Relaxed surfaces of CaLaRu (P4/mmm)

Miller indices refer to the conventional cell with roughly a = 4.0 Å, c = 5.8 Å. A slab's termination, or an adsorbate's site, needn't be the most stable one. Unless it was free, the lattice is the bulk crystal's, which may come from another functional.

A (114) slab (16 Ca, 16 La and 16 Ru atoms, net moment 1.1 μB), relaxed in r2SCAN with the first 18 atoms held:
48
Lattice="11.1044 0 0 0 12.5233 0 0 0 25.908" pbc="T T F"
Ca 2.776 0.215 11.67
Ca 8.328 0.215 11.67
La 0 6.477 11.67
Ru 2.776 6.477 11.67
La 5.552 6.477 11.67
Ru 8.328 6.477 11.67
Ru 0 4.015 12.954
La 2.776 4.015 12.954
Ru 5.552 4.015 12.954
La 8.328 4.015 12.954
Ca 0 10.277 12.954
Ca 5.552 10.277 12.954
La 0 1.554 14.237
Ru 2.776 1.554 14.237
La 5.552 1.554 14.237
Ru 8.328 1.554 14.237
Ca 2.776 7.815 14.237
Ca 8.328 7.815 14.237
Ca 5.786 9.594 7.876
La 3.76 0.336 8.131
La 8.102 0.661 8.167
Ru 10.503 1.018 8.304
Ru 2.129 1.557 9.034
La 0.214 11.422 8.991
Ca 8.153 5.207 9.179
Ca 2.786 4.625 9.258
Ru 6.504 12.058 9.428
Ru 4.613 10.506 10.182
La 2.939 8.894 10.449
La 8.494 9.024 10.387
Ru 10.89 9.413 10.363
Ca 5.51 2.4 10.529
Ca 10.922 2.653 10.537
Ca 5.369 5.378 15.371
Ca 11.062 5.63 15.379
Ru 5.338 11.141 15.545
La 2.942 11.53 15.521
La 8.491 11.66 15.459
Ru 10.165 10.048 15.726
Ru 0.951 8.496 16.48
Ca 2.6 2.824 16.729
Ca 8.339 3.405 16.65
Ru 7.681 6.474 16.874
La 5.767 9.132 16.917
Ru 4.95 7.012 17.604
La 2.55 7.369 17.741
La 9.312 7.695 17.777
Ca 0.234 10.96 18.032

A (114) slab (8 Ca, 8 La and 8 Ru atoms, net moment 0.9 μB), relaxed in r2SCAN with the first 12 atoms held:
24
Lattice="5.5522 0 0 0 12.5233 0 0 0 24.6245" pbc="T T F"
Ru 0 1.338 10.387
La 2.776 1.338 10.387
Ca 0 7.6 10.387
Ca 2.776 5.139 11.67
La 0 11.4 11.67
Ru 2.776 11.4 11.67
Ca 0 2.677 12.954
Ru 0 8.939 12.954
La 2.776 8.939 12.954
Ca 2.776 0.215 14.237
La 0 6.477 14.237
Ru 2.776 6.477 14.237
La 2.776 5.905 7.799
Ca 0 0.258 7.958
Ru 0 6.295 8.007
La 0 4.075 8.906
Ru 2.776 3.844 9.106
Ca 2.776 10.051 9.146
Ru 0 3.971 15.519
Ca 0 10.288 15.478
La 2.776 3.74 15.718
Ru 2.776 1.52 16.617
Ca 2.776 7.558 16.667
La 0 1.911 16.825

A (113) slab (14 Ca, 14 La and 14 Ru atoms, net moment 0.4 μB), relaxed in r2SCAN with the first 14 atoms held:
42
Lattice="10.5163 0 0 -2.9314 10.7105 0 0 0 26.7327" pbc="T T F"
Ca 0.256 2.948 11.782
Ca -1.209 8.304 11.782
Ru 4.782 1.309 12.574
La 4.049 3.986 12.574
Ru 3.316 6.664 12.574
La 2.583 9.342 12.574
Ca 7.841 5.024 13.366
Ca 6.376 10.38 13.366
La 2.583 0.707 14.159
Ru 1.85 3.385 14.159
La 1.117 6.062 14.159
Ru 0.385 8.74 14.159
Ca 6.376 1.745 14.951
Ca 4.91 7.1 14.951
La -1.237 8.033 8.29
Ru -1.472 10.429 8.426
La -0.991 3.844 8.529
Ca 5.579 4.682 8.501
Ca 3.059 9.395 8.782
Ru 0.742 2.527 8.963
La 6.847 10.665 9.325
Ru 8.55 6.293 9.636
Ca 3.194 1.042 10.179
Ca 1.643 5.909 10.199
Ru 7.104 4.445 10.689
Ru 4.971 10.003 10.728
La 6.898 2.076 11.077
La 5.514 7.281 11.089
La -0.338 2.913 15.669
La -1.927 8.23 15.681
Ru 8.22 4.147 16.116
Ru -2.68 10.677 16.094
Ca 3.677 3.889 16.414
Ca 1.982 8.875 16.52
Ru 6.344 5.569 17.086
La 5.805 10.528 17.405
Ru 5.656 0.847 17.718
Ca 2.587 0.587 17.947
Ca -1.311 5.581 18.24
Ru 4.095 9.114 18.341
La 6.473 2.791 18.462
La 5.121 6.975 18.491

A (210) slab (12 Ca, 12 La and 12 Ru atoms, net moment 2.5 μB), relaxed in r2SCAN with the first 14 atoms held:
36
Lattice="5.79 0 0 0 17.5577 0 0 0 26.1746" pbc="T T F"
La 2.895 0.878 11.332
La 2.895 9.657 11.332
Ca 0 3.512 12.209
Ru 2.895 3.512 12.209
Ca 0 12.29 12.209
Ru 2.895 12.29 12.209
La 2.895 6.145 13.087
La 2.895 14.924 13.087
Ca 0 0 13.965
Ru 2.895 0 13.965
Ca 0 8.779 13.965
Ru 2.895 8.779 13.965
La 2.895 2.634 14.843
La 2.895 11.412 14.843
La 2.895 17.094 8.089
Ca 0 9.89 8.163
Ca 0 2.307 8.81
Ru 2.895 10.254 8.815
La 2.895 5.269 9.289
Ru 2.895 7.547 9.338
La 2.895 12.545 9.273
Ru 2.895 2.565 9.584
Ru 2.895 15.733 9.869
Ca 0 15.698 10.297
Ca 0 7.214 10.434
Ca 0 13.855 15.741
Ca 0 5.371 15.877
Ru 2.895 5.336 16.305
Ru 2.895 0.947 16.591
Ru 2.895 13.522 16.836
La 2.895 8.524 16.902
La 2.895 15.8 16.886
Ca 0 1.204 17.365
Ru 2.895 10.815 17.36
Ca 0 11.179 18.012
La 2.895 3.976 18.086

A (001) slab (3 Ca, 3 La and 3 Ru atoms, net moment 0.1 μB), relaxed in r2SCAN with the first 3 atoms held:
9
Lattice="3.926 0 0 0 3.926 0 0 0 30.1149" pbc="T T F"
Ca 0 0 13.61
Ru 0 0 16.505
La 1.963 1.963 16.505
Ca 0 0 7.94
Ru 0 0 10.708
La 1.963 1.963 10.67
Ca 0 0 19.419
Ru 0 0 22.1
La 1.963 1.963 22.528
